Relaxed structures from a DFT study of Al on In's site next to C on O's site in In2O3 (Ia-3)

They can include metastable forms and reference structures, such as a clean host or a free molecule. Learned potentials proposed many of the starting structures, and made any amorphous part.

A periodic cell (AlCIn63O95, charge +4), relaxed in HSE06:
160
Lattice="-10.1395 0 10.1395 -10.1395 0 -10.1395 0 -10.1395 -10.1395" pbc="T T T"
In -10.459 -10.092 -17.73
O -8.949 -9.006 -16.794
O -11.704 -8.923 -16.403
In -10.116 -7.575 -15.537
In -7.609 -9.792 -15.211
O -13.654 -8.937 -14.132
O -9.016 -8.579 -14.026
O -11.266 -6.642 -14.018
O -6.242 -9.015 -13.641
In -4.721 -10.101 -12.698
In -12.67 -7.629 -12.671
In -7.611 -7.612 -12.678
In -10.439 -5.128 -12.694
O -11.326 -9.057 -11.708
O -8.92 -6.206 -11.692
O -14.094 -8.595 -11.351
O -6.147 -6.656 -11.35
O -11.233 -3.579 -11.377
O -8.553 -8.961 -11.262
O -11.688 -6.297 -11.258
O -3.732 -8.543 -11.236
In -10.137 -7.637 -10.471
In -12.678 -9.822 -10.146
In -7.611 -5.423 -10.145
In -12.669 -4.775 -10.149
In -10.04 -2.7 -9.882
Al -2.786 -9.043 -9.829
In -15.219 -7.634 -9.821
In -5.166 -7.492 -9.733
O -11.89 -1.42 -9.4
O -16.843 -8.945 -9.065
O -1.235 -8.583 -9.12
O -6.609 -8.934 -9.016
O -13.658 -6.286 -9.033
O -3.489 -6.252 -9.024
O -8.539 -3.902 -9.004
O -11.267 -8.595 -8.94
O -9.021 -6.649 -8.94
O -14.087 -3.542 -8.935
O -14.046 -9.05 -8.592
O -16.407 -6.204 -8.586
O -11.316 -3.95 -8.587
O -9.108 -1.142 -8.644
O -3.901 -8.867 -8.493
O -6.291 -6.131 -8.539
In -17.725 -7.592 -7.588
In -12.689 -7.63 -7.621
In -7.621 -7.598 -7.58
In -14.886 -5.112 -7.6
In -9.794 -5.093 -7.592
In -4.753 -4.993 -7.582
In -7.631 -2.524 -7.587
In -2.572 -7.466 -7.464
In -12.689 -2.657 -7.542
O -13.991 -1.122 -6.709
O -8.946 -9.027 -6.621
O -11.343 -6.193 -6.639
O -1.19 -6.141 -6.597
O -16.403 -3.957 -6.647
O -6.283 -3.917 -6.609
O -11.269 -1.542 -6.39
O -16.334 -8.581 -6.272
O -6.173 -8.563 -6.265
O -14.092 -6.658 -6.271
O -9.049 -3.493 -6.278
O -11.717 -8.939 -6.17
O -4.009 -6.555 -6.227
O -18.71 -6.258 -6.179
O -8.587 -6.264 -6.163
O -13.674 -3.899 -6.166
O -3.509 -3.833 -6.151
O -6.657 -1.18 -6.191
In -10.151 -7.614 -5.42
In -15.221 -2.532 -5.425
In -5.075 -2.499 -5.386
In -7.583 -9.787 -5.094
In -12.657 -5.406 -5.11
In -17.73 -4.731 -5.078
In -7.604 -4.713 -5.073
In -12.696 -0.333 -5.108
In -2.561 -5.385 -5.034
In -15.252 -7.574 -4.76
In -10.136 -2.518 -4.754
In -5.09 -7.593 -4.702
O -6.652 -6.253 -3.951
O -11.692 -3.875 -3.983
O -1.511 -3.87 -3.999
O -8.561 -1.19 -3.954
O -13.623 -8.905 -3.866
O -9.05 -8.591 -3.858
O -11.258 -6.641 -3.851
O -16.786 -6.267 -3.944
O -16.309 -3.509 -3.885
O -6.162 -3.481 -3.86
O -14.095 -1.558 -3.908
O -3.907 -1.539 -3.778
O -14.059 -6.11 -3.569
O -11.331 -1.119 -3.574
O -6.303 -9.018 -3.484
O -3.873 -6.18 -3.477
O -19.068 -3.966 -3.51
O -8.929 -3.94 -3.522
In -7.638 -7.583 -2.554
In -12.793 -7.418 -2.603
In -10.452 -5.044 -2.567
In -2.498 -2.662 -2.608
In -17.695 -2.568 -2.553
In -12.682 -2.545 -2.562
In -7.585 -2.522 -2.553
In -5.425 -5.085 -2.54
In -15.57 -5.042 -2.534
In -14.871 -0.004 -2.546
In -9.796 -0.012 -2.543
O -8.944 -6.161 -1.551
O -13.999 -3.976 -1.557
O -3.892 -3.935 -1.557
O -16.422 -1.096 -1.562
O -6.094 -1.128 -1.512
O -6.227 -6.662 -1.197
O -11.246 -3.555 -1.203
O -19.121 -1.618 -1.225
O -8.972 -1.575 -1.2
O -8.871 -8.983 -1.112
O -11.708 -6.402 -1.108
O -16.764 -3.884 -1.104
O -6.664 -3.896 -1.133
O -13.643 -1.218 -1.136
O -3.217 -1.357 -0.935
In -10.078 -7.467 -0.262
In -5.16 -2.67 -0.278
In -15.215 -2.521 -0.333
In -7.59 -5.403 0.024
In -12.678 -4.7 0.015
C -2.536 -0.782 -0.027
In -17.788 -0.353 -0.002
In -7.593 -0.338 0.008
In -10.13 -2.535 0.337
O -8.568 -3.869 1.113
O -11.704 -1.21 1.131
O -14.104 -3.476 1.214
O -16.391 -1.563 1.197
O -6.182 -1.564 1.198
O -9.029 -6.609 1.257
O -11.34 -3.951 1.57
O -8.941 -1.108 1.562
In -7.607 -2.527 2.536
In -15.568 -0.01 2.525
In -10.482 -0.003 2.537
In -5.427 -0.001 2.547
In -9.794 -5.026 2.561
In -12.673 -2.514 2.563
O -14.025 -1.086 3.567
O -9.006 -3.496 3.867
O -11.255 -1.546 3.934
O -6.619 -1.189 3.948
In -12.657 -0.315 5.099
In -10.102 -2.553 5.389
O -8.532 -1.236 6.129
O -11.352 -1.019 6.771
In -9.662 -0.11 7.518

A periodic cell (AlCIn63O95, charge +2), relaxed in HSE06:
160
Lattice="-10.1395 0 10.1395 -10.1395 0 -10.1395 0 -10.1395 -10.1395" pbc="T T T"
In -10.474 -10.086 -17.745
O -8.951 -9.015 -16.79
O -11.703 -8.927 -16.381
In -10.118 -7.586 -15.543
In -7.598 -9.784 -15.207
O -13.641 -8.937 -14.126
O -9.01 -8.571 -14.025
O -11.263 -6.666 -14.018
O -6.257 -9.027 -13.617
In -4.722 -10.106 -12.677
In -12.67 -7.632 -12.672
In -7.603 -7.604 -12.681
In -10.449 -5.131 -12.703
O -11.322 -9.058 -11.706
O -8.932 -6.209 -11.706
O -6.173 -6.639 -11.35
O -11.244 -3.592 -11.375
O -8.549 -8.959 -11.26
O -14.088 -8.589 -11.341
O -11.696 -6.303 -11.255
O -3.838 -8.586 -11.221
In -10.135 -7.636 -10.476
In -7.608 -5.414 -10.16
In -12.676 -9.815 -10.14
In -12.67 -4.778 -10.14
Al -2.774 -9.061 -9.879
In -10.044 -2.679 -9.896
In -15.216 -7.632 -9.806
In -5.16 -7.514 -9.763
O -11.893 -1.429 -9.366
O -1.258 -8.583 -9.07
O -16.805 -8.956 -9.026
O -6.614 -8.945 -9.018
O -9.019 -6.644 -8.955
O -13.658 -6.289 -9.019
O -3.504 -6.255 -9.026
O -8.545 -3.898 -9.014
O -11.262 -8.589 -8.942
O -14.094 -3.557 -8.917
O -14.03 -9.049 -8.577
O -16.419 -6.201 -8.579
O -6.29 -6.144 -8.555
O -11.316 -3.949 -8.59
O -9.1 -1.139 -8.63
O -3.891 -8.896 -8.509
In -17.737 -7.601 -7.598
In -12.68 -7.627 -7.604
In -7.614 -7.605 -7.593
In -14.89 -5.125 -7.577
In -9.795 -5.091 -7.602
In -4.751 -5.011 -7.598
In -7.634 -2.519 -7.594
In -2.564 -7.49 -7.495
In -12.69 -2.675 -7.524
O -11.346 -6.187 -6.653
O -13.999 -1.138 -6.697
O -8.943 -9.026 -6.642
O -1.19 -6.155 -6.605
O -16.406 -3.96 -6.638
O -6.284 -3.925 -6.62
O -11.272 -1.545 -6.389
O -6.178 -8.574 -6.267
O -14.09 -6.658 -6.251
O -9.048 -3.49 -6.28
O -11.709 -8.944 -6.165
O -16.33 -8.572 -6.249
O -4.002 -6.578 -6.238
O -18.711 -6.261 -6.185
O -8.569 -6.253 -6.193
O -3.514 -3.849 -6.162
O -6.657 -1.185 -6.189
O -13.676 -3.916 -6.138
In -10.128 -7.6 -5.432
In -15.227 -2.535 -5.41
In -5.081 -2.516 -5.39
In -7.61 -9.793 -5.061
In -12.662 -5.432 -5.05
In -2.561 -5.409 -5.05
In -17.733 -4.731 -5.065
In -7.61 -4.718 -5.071
In -12.693 -0.332 -5.107
In -10.138 -2.515 -4.753
In -15.2 -7.603 -4.713
In -5.087 -7.603 -4.711
O -16.751 -6.265 -3.951
O -6.642 -6.257 -3.958
O -1.517 -3.92 -4.003
O -11.703 -3.843 -3.979
O -8.555 -1.185 -3.954
O -13.647 -8.975 -3.913
O -9.012 -8.553 -3.887
O -11.188 -6.575 -3.899
O -16.315 -3.505 -3.873
O -6.173 -3.498 -3.863
O -14.091 -1.549 -3.906
O -3.953 -1.579 -3.767
O -11.322 -1.095 -3.578
O -6.267 -9.02 -3.495
O -13.964 -6.241 -3.47
O -3.871 -6.186 -3.484
O -19.071 -3.964 -3.506
O -8.934 -3.925 -3.524
In -9.877 -10.086 -2.553
In -12.52 -7.661 -2.594
In -2.52 -2.693 -2.624
In -17.737 -2.523 -2.553
In -12.674 -2.52 -2.557
In -7.614 -7.599 -2.543
In -15.518 -5.071 -2.545
In -5.429 -5.096 -2.539
In -10.461 -5.022 -2.543
In -7.583 -2.526 -2.55
In -14.867 -0.001 -2.542
In -9.785 -0.006 -2.543
O -8.928 -6.149 -1.571
O -14.006 -3.946 -1.571
O -16.411 -1.106 -1.565
O -3.901 -3.96 -1.546
O -6.104 -1.148 -1.501
O -6.195 -6.652 -1.191
O -11.245 -3.481 -1.207
O -19.17 -1.566 -1.222
O -8.965 -1.568 -1.199
O -8.66 -8.939 -1.108
O -11.692 -6.274 -1.104
O -16.774 -3.88 -1.127
O -6.673 -3.903 -1.126
O -13.645 -1.201 -1.132
O -3.222 -1.414 -0.901
In -10.113 -7.542 -0.362
In -5.167 -2.685 -0.265
In -15.226 -2.528 -0.348
In -7.618 -5.431 0.013
In -12.675 -4.703 -0.006
C -2.538 -0.805 -0.015
In -17.776 -0.342 -0.017
In -7.588 -0.345 0.009
In -10.129 -2.531 0.341
O -8.569 -3.88 1.12
O -11.705 -1.204 1.124
O -9.061 -6.653 1.216
O -14.106 -3.48 1.2
O -16.389 -1.565 1.193
O -6.185 -1.575 1.215
O -11.339 -3.951 1.566
O -8.94 -1.114 1.562
In -9.795 -5.048 2.541
In -12.673 -2.527 2.549
In -15.566 -0.005 2.536
In -10.484 -0.003 2.538
In -7.617 -2.534 2.551
In -5.426 -0.002 2.553
O -14.03 -1.108 3.557
O -9.018 -3.502 3.879
O -11.254 -1.562 3.895
O -6.635 -1.193 3.968
In -12.662 -0.351 5.087
In -10.111 -2.529 5.412
O -8.607 -1.168 6.197
O -11.375 -1.155 6.682

A periodic cell (AlCIn63O95, charge +4), relaxed in DD-r2SCAN (23.2% exact exchange):
160
Lattice="-10.079 0 10.079 -10.079 0 -10.079 0 -10.079 -10.079" pbc="T T T"
In -10.397 -10.031 -17.63
O -8.892 -8.955 -16.695
O -11.632 -8.868 -16.301
In -10.055 -7.531 -15.443
In -7.562 -9.733 -15.12
O -13.57 -8.88 -14.05
O -8.964 -8.527 -13.94
O -11.196 -6.602 -13.933
O -6.205 -8.964 -13.557
In -4.691 -10.038 -12.614
In -12.593 -7.582 -12.595
In -7.564 -7.565 -12.603
In -10.377 -5.095 -12.618
O -11.26 -9.004 -11.637
O -8.863 -6.164 -11.623
O -14.011 -8.542 -11.285
O -6.103 -6.617 -11.287
O -11.166 -3.55 -11.31
O -8.499 -8.904 -11.192
O -3.71 -8.498 -11.172
O -11.616 -6.259 -11.188
In -10.074 -7.59 -10.408
In -12.6 -9.762 -10.084
In -7.562 -5.39 -10.084
In -12.591 -4.745 -10.088
Al -2.763 -8.985 -9.773
In -15.126 -7.587 -9.761
In -9.978 -2.683 -9.823
In -5.133 -7.45 -9.676
O -11.818 -1.416 -9.333
O -1.222 -8.535 -9.06
O -16.741 -8.888 -9.012
O -6.568 -8.879 -8.965
O -13.573 -6.25 -8.982
O -3.465 -6.221 -8.973
O -8.482 -3.877 -8.952
O -11.194 -8.542 -8.884
O -8.966 -6.61 -8.885
O -14 -3.519 -8.878
O -9.047 -1.134 -8.592
O -13.957 -8.997 -8.54
O -16.308 -6.162 -8.532
O -6.252 -6.093 -8.489
O -11.245 -3.93 -8.536
O -3.872 -8.819 -8.444
In -12.61 -7.583 -7.576
In -14.794 -5.079 -7.554
In -7.572 -7.553 -7.535
In -17.616 -7.545 -7.54
In -9.731 -5.063 -7.547
In -4.724 -4.964 -7.536
In -12.606 -2.639 -7.497
In -7.584 -2.507 -7.542
In -2.556 -7.424 -7.417
O -13.9 -1.112 -6.67
O -8.888 -8.975 -6.581
O -11.274 -6.152 -6.6
O -1.184 -6.101 -6.557
O -16.305 -3.935 -6.609
O -6.245 -3.894 -6.57
O -11.193 -1.532 -6.351
O -16.231 -8.53 -6.235
O -6.13 -8.511 -6.229
O -14.007 -6.618 -6.236
O -3.988 -6.515 -6.191
O -8.995 -3.472 -6.241
O -6.616 -1.174 -6.152
O -11.646 -8.882 -6.128
O -18.597 -6.221 -6.137
O -8.531 -6.229 -6.122
O -13.59 -3.872 -6.126
O -3.486 -3.807 -6.109
In -10.087 -7.566 -5.387
In -15.126 -2.516 -5.392
In -5.044 -2.482 -5.352
In -7.537 -9.728 -5.061
In -12.579 -5.372 -5.08
In -12.616 -0.329 -5.076
In -2.545 -5.352 -5.002
In -17.622 -4.701 -5.047
In -7.556 -4.684 -5.042
In -15.157 -7.529 -4.732
In -5.059 -7.546 -4.672
In -10.073 -2.501 -4.726
O -11.62 -3.848 -3.962
O -1.501 -3.843 -3.976
O -16.684 -6.231 -3.923
O -6.613 -6.218 -3.927
O -16.207 -3.485 -3.861
O -14.01 -1.548 -3.882
O -8.508 -1.184 -3.933
O -13.542 -8.848 -3.847
O -8.999 -8.538 -3.83
O -11.184 -6.601 -3.826
O -6.12 -3.461 -3.834
O -3.89 -1.528 -3.752
O -6.267 -8.967 -3.461
O -13.971 -6.069 -3.548
O -3.847 -6.14 -3.454
O -18.951 -3.943 -3.486
O -8.871 -3.917 -3.499
O -11.264 -1.108 -3.549
In -12.712 -7.375 -2.589
In -10.387 -5.012 -2.551
In -2.488 -2.644 -2.592
In -7.592 -7.539 -2.535
In -5.393 -5.055 -2.523
In -15.474 -5.011 -2.52
In -17.589 -2.549 -2.538
In -12.603 -2.528 -2.546
In -7.537 -2.505 -2.536
In -14.78 -0.003 -2.532
In -9.737 -0.011 -2.526
O -16.325 -1.085 -1.554
O -8.888 -6.12 -1.538
O -13.911 -3.956 -1.548
O -3.867 -3.916 -1.547
O -6.064 -1.119 -1.502
O -6.187 -6.622 -1.19
O -11.174 -3.533 -1.196
O -19.011 -1.607 -1.22
O -8.922 -1.565 -1.194
O -8.813 -8.926 -1.1
O -11.64 -6.366 -1.095
O -16.662 -3.858 -1.095
O -6.624 -3.87 -1.123
O -13.56 -1.212 -1.126
O -3.211 -1.36 -0.917
In -10.015 -7.42 -0.256
In -5.125 -2.652 -0.274
In -15.122 -2.505 -0.33
In -7.542 -5.368 0.027
In -12.599 -4.673 0.015
C -2.518 -0.779 -0.025
In -17.679 -0.349 -0.002
In -7.547 -0.336 0.009
In -10.069 -2.518 0.335
O -8.516 -3.842 1.106
O -11.633 -1.204 1.123
O -14.019 -3.456 1.209
O -16.287 -1.553 1.19
O -6.138 -1.553 1.195
O -8.975 -6.568 1.257
O -11.273 -3.93 1.562
O -8.883 -1.097 1.555
In -9.734 -4.994 2.549
In -12.596 -2.499 2.549
In -7.559 -2.51 2.522
In -15.472 -0.009 2.509
In -10.417 -0.002 2.524
In -5.39 0 2.533
O -13.938 -1.076 3.545
O -8.953 -3.472 3.845
O -11.186 -1.535 3.912
O -6.577 -1.182 3.93
In -12.583 -0.311 5.07
In -10.042 -2.536 5.359
O -8.485 -1.227 6.092
O -11.294 -1.005 6.739
In -9.607 -0.104 7.478

A periodic cell (AlCIn63O95, charge +2), relaxed in DD-r2SCAN (23.2% exact exchange):
160
Lattice="-10.079 0 10.079 -10.079 0 -10.079 0 -10.079 -10.079" pbc="T T T"
In -10.414 -10.024 -17.642
O -8.896 -8.964 -16.69
O -11.634 -8.872 -16.282
In -10.059 -7.541 -15.449
In -7.551 -9.725 -15.113
O -13.558 -8.88 -14.044
O -8.959 -8.519 -13.938
O -11.195 -6.628 -13.932
O -6.222 -8.977 -13.529
In -4.691 -10.045 -12.593
In -12.595 -7.585 -12.594
In -7.557 -7.556 -12.605
In -10.388 -5.098 -12.627
O -11.256 -9.005 -11.634
O -8.879 -6.167 -11.636
O -14.008 -8.535 -11.273
O -6.134 -6.596 -11.285
O -11.18 -3.565 -11.307
O -8.496 -8.902 -11.188
O -3.825 -8.541 -11.155
O -11.627 -6.265 -11.184
In -10.073 -7.589 -10.411
In -12.6 -9.754 -10.077
In -7.562 -5.377 -10.101
In -12.594 -4.749 -10.077
Al -2.751 -9.002 -9.83
In -9.986 -2.657 -9.838
In -15.125 -7.585 -9.744
In -5.127 -7.471 -9.709
O -11.826 -1.424 -9.296
O -16.704 -8.899 -8.969
O -6.573 -8.889 -8.967
O -1.246 -8.53 -9.012
O -13.575 -6.253 -8.964
O -3.482 -6.221 -8.976
O -8.493 -3.869 -8.963
O -11.191 -8.536 -8.883
O -8.965 -6.603 -8.9
O -14.01 -3.535 -8.857
O -9.042 -1.128 -8.576
O -13.942 -8.996 -8.522
O -3.861 -8.847 -8.462
O -16.321 -6.158 -8.524
O -6.252 -6.105 -8.506
O -11.247 -3.928 -8.539
In -12.603 -7.58 -7.554
In -9.735 -5.059 -7.557
In -4.724 -4.981 -7.553
In -5.39 -10.078 -7.539
In -17.629 -7.553 -7.546
In -7.566 -7.558 -7.548
In -2.548 -7.446 -7.452
In -14.799 -5.093 -7.526
In -12.61 -2.659 -7.476
In -7.59 -2.501 -7.549
O -13.911 -1.128 -6.657
O -8.886 -8.973 -6.603
O -11.279 -6.145 -6.613
O -1.184 -6.116 -6.566
O -16.31 -3.937 -6.597
O -6.249 -3.902 -6.581
O -11.198 -1.535 -6.349
O -16.226 -8.519 -6.208
O -6.138 -8.521 -6.23
O -14.006 -6.619 -6.21
O -3.982 -6.538 -6.204
O -8.513 -6.215 -6.156
O -8.997 -3.468 -6.243
O -11.638 -8.889 -6.12
O -18.598 -6.223 -6.14
O -13.593 -3.892 -6.093
O -3.493 -3.825 -6.122
O -6.618 -1.179 -6.148
In -10.063 -7.55 -5.401
In -15.135 -2.519 -5.375
In -5.053 -2.5 -5.356
In -12.616 -0.328 -5.076
In -7.569 -9.734 -5.023
In -12.589 -5.403 -5.008
In -2.546 -5.377 -5.021
In -17.627 -4.7 -5.029
In -7.566 -4.688 -5.039
In -15.1 -7.561 -4.674
In -5.058 -7.556 -4.682
In -10.078 -2.498 -4.724
O -1.508 -3.898 -3.98
O -11.635 -3.814 -3.956
O -13.567 -8.927 -3.895
O -8.957 -8.494 -3.863
O -11.11 -6.528 -3.877
O -16.647 -6.228 -3.93
O -6.604 -6.221 -3.935
O -14.008 -1.538 -3.879
O -8.503 -1.178 -3.931
O -16.216 -3.48 -3.844
O -6.135 -3.478 -3.837
O -3.941 -1.572 -3.74
O -11.256 -1.083 -3.553
O -6.229 -8.967 -3.473
O -3.847 -6.146 -3.462
O -18.955 -3.938 -3.479
O -8.88 -3.902 -3.5
O -13.865 -6.219 -3.433
In -12.393 -7.664 -2.578
In -2.511 -2.679 -2.609
In -9.866 -9.988 -2.521
In -7.567 -7.553 -2.525
In -5.399 -5.065 -2.521
In -15.417 -5.043 -2.532
In -10.401 -4.991 -2.525
In -17.64 -2.495 -2.537
In -12.598 -2.501 -2.54
In -7.537 -2.51 -2.532
In -14.779 0.001 -2.526
In -9.727 -0.004 -2.525
O -8.872 -6.106 -1.56
O -13.921 -3.921 -1.562
O -16.317 -1.093 -1.555
O -3.879 -3.942 -1.534
O -6.073 -1.14 -1.489
O -6.155 -6.611 -1.182
O -11.176 -3.456 -1.2
O -8.915 -1.558 -1.191
O -19.072 -1.538 -1.217
O -8.591 -8.871 -1.092
O -11.62 -6.235 -1.093
O -16.677 -3.85 -1.12
O -6.636 -3.877 -1.114
O -13.565 -1.194 -1.12
O -3.213 -1.418 -0.885
In -10.05 -7.496 -0.359
In -5.133 -2.667 -0.259
In -15.138 -2.512 -0.346
In -7.572 -5.397 0.017
In -12.599 -4.677 -0.009
C -2.523 -0.802 -0.012
In -17.672 -0.334 -0.018
In -7.542 -0.342 0.01
In -10.068 -2.515 0.341
O -8.517 -3.853 1.114
O -11.635 -1.198 1.115
O -9.01 -6.613 1.216
O -14.024 -3.46 1.193
O -16.289 -1.554 1.187
O -6.142 -1.564 1.214
O -11.273 -3.932 1.557
O -8.884 -1.103 1.555
In -9.736 -5.016 2.531
In -12.598 -2.513 2.532
In -7.571 -2.515 2.541
In -15.473 -0.004 2.523
In -10.42 -0.003 2.526
O -13.945 -1.101 3.534
O -8.967 -3.478 3.859
O -11.184 -1.554 3.866
O -6.595 -1.185 3.951
In -12.589 -0.354 5.055
In -10.052 -2.508 5.386
O -8.568 -1.15 6.167
O -11.316 -1.159 6.635

A periodic cell (AlCIn63O95, charge +4), relaxed in r2SCAN:
160
Lattice="-10.1569 0 10.1569 -10.1569 0 -10.1569 0 -10.1569 -10.1569" pbc="T T T"
In -10.479 -10.108 -17.768
O -8.962 -9.023 -16.825
O -11.724 -8.937 -16.431
In -10.133 -7.59 -15.564
In -7.62 -9.807 -15.236
O -13.674 -8.951 -14.157
O -9.032 -8.592 -14.049
O -11.285 -6.657 -14.042
O -6.251 -9.032 -13.66
In -4.723 -10.117 -12.71
In -12.69 -7.642 -12.693
In -7.622 -7.624 -12.7
In -10.458 -5.136 -12.716
O -11.345 -9.073 -11.728
O -8.934 -6.215 -11.714
O -14.118 -8.607 -11.371
O -6.154 -6.667 -11.373
O -11.255 -3.579 -11.396
O -8.564 -8.974 -11.28
O -3.738 -8.557 -11.253
O -11.707 -6.308 -11.277
In -10.152 -7.65 -10.489
In -12.698 -9.837 -10.162
In -7.621 -5.432 -10.163
In -12.689 -4.784 -10.166
In -10.056 -2.706 -9.899
Al -2.785 -9.061 -9.849
In -15.243 -7.646 -9.836
In -5.171 -7.505 -9.752
O -11.909 -1.425 -9.409
O -16.87 -8.958 -9.079
O -1.236 -8.594 -9.135
O -6.618 -8.949 -9.034
O -11.282 -8.607 -8.954
O -9.035 -6.662 -8.955
O -13.677 -6.298 -9.048
O -3.495 -6.261 -9.039
O -8.547 -3.909 -9.018
O -14.105 -3.546 -8.948
O -9.12 -1.145 -8.657
O -14.066 -9.066 -8.605
O -16.433 -6.212 -8.597
O -6.301 -6.14 -8.552
O -11.331 -3.96 -8.601
O -3.9 -8.887 -8.51
In -17.753 -7.603 -7.598
In -12.708 -7.643 -7.633
In -7.63 -7.612 -7.594
In -14.908 -5.119 -7.611
In -9.806 -5.103 -7.604
In -4.76 -5.001 -7.595
In -12.703 -2.661 -7.554
In -7.644 -2.526 -7.599
In -2.574 -7.478 -7.479
O -11.36 -6.203 -6.652
O -16.429 -3.963 -6.661
O -14.009 -1.124 -6.724
O -8.957 -9.043 -6.633
O -1.19 -6.148 -6.608
O -6.292 -3.923 -6.621
O -11.282 -1.545 -6.398
O -16.358 -8.594 -6.281
O -6.179 -8.576 -6.276
O -14.114 -6.671 -6.281
O -9.063 -3.5 -6.288
O -11.736 -8.953 -6.178
O -4.018 -6.567 -6.238
O -18.74 -6.267 -6.186
O -8.596 -6.277 -6.171
O -13.695 -3.905 -6.173
O -3.512 -3.838 -6.159
O -6.668 -1.182 -6.2
In -10.166 -7.626 -5.429
In -15.244 -2.535 -5.435
In -5.083 -2.502 -5.394
In -7.595 -9.804 -5.1
In -12.676 -5.416 -5.117
In -17.758 -4.736 -5.085
In -7.615 -4.72 -5.08
In -12.714 -0.332 -5.117
In -2.566 -5.396 -5.042
In -15.274 -7.588 -4.765
In -10.151 -2.52 -4.762
In -5.098 -7.605 -4.708
O -16.814 -6.277 -3.951
O -6.667 -6.266 -3.956
O -11.712 -3.88 -3.991
O -1.512 -3.878 -4.007
O -8.572 -1.192 -3.962
O -13.643 -8.921 -3.874
O -9.068 -8.604 -3.861
O -11.271 -6.653 -3.857
O -16.334 -3.511 -3.892
O -6.169 -3.489 -3.865
O -14.117 -1.561 -3.914
O -3.918 -1.543 -3.784
O -14.079 -6.12 -3.572
O -11.35 -1.117 -3.577
O -6.313 -9.035 -3.487
O -3.878 -6.191 -3.48
O -19.099 -3.971 -3.512
O -8.941 -3.945 -3.524
In -7.652 -7.6 -2.552
In -12.806 -7.434 -2.605
In -10.469 -5.05 -2.569
In -2.508 -2.669 -2.613
In -17.725 -2.568 -2.557
In -12.701 -2.547 -2.566
In -7.594 -2.524 -2.556
In -14.894 -0.003 -2.551
In -5.435 -5.095 -2.542
In -15.594 -5.049 -2.539
In -9.811 -0.012 -2.546
O -8.958 -6.168 -1.552
O -14.022 -3.981 -1.561
O -3.899 -3.947 -1.559
O -16.45 -1.094 -1.566
O -6.108 -1.13 -1.514
O -6.236 -6.674 -1.196
O -11.263 -3.554 -1.205
O -19.159 -1.619 -1.227
O -8.987 -1.578 -1.202
O -8.874 -8.993 -1.108
O -11.729 -6.4 -1.107
O -16.794 -3.888 -1.105
O -6.677 -3.902 -1.134
O -13.664 -1.219 -1.137
O -3.232 -1.365 -0.932
In -10.095 -7.476 -0.261
In -5.165 -2.675 -0.277
In -15.24 -2.523 -0.333
In -7.601 -5.411 0.028
In -12.698 -4.704 0.016
C -2.537 -0.782 -0.028
In -17.817 -0.351 -0.001
In -7.603 -0.338 0.008
In -10.146 -2.537 0.338
O -8.58 -3.873 1.116
O -11.724 -1.211 1.133
O -14.127 -3.477 1.217
O -16.416 -1.566 1.199
O -6.187 -1.566 1.203
O -9.043 -6.62 1.264
O -11.358 -3.957 1.575
O -8.952 -1.106 1.567
In -7.617 -2.529 2.542
In -15.593 -0.009 2.529
In -10.498 -0.002 2.544
In -9.808 -5.032 2.568
In -12.693 -2.518 2.569
In -5.431 0.001 2.552
O -14.047 -1.085 3.572
O -9.02 -3.497 3.876
O -11.273 -1.549 3.941
O -6.629 -1.19 3.958
In -12.679 -0.315 5.109
In -10.12 -2.554 5.403
O -8.547 -1.234 6.143
O -11.378 -1.025 6.786
In -9.687 -0.103 7.538
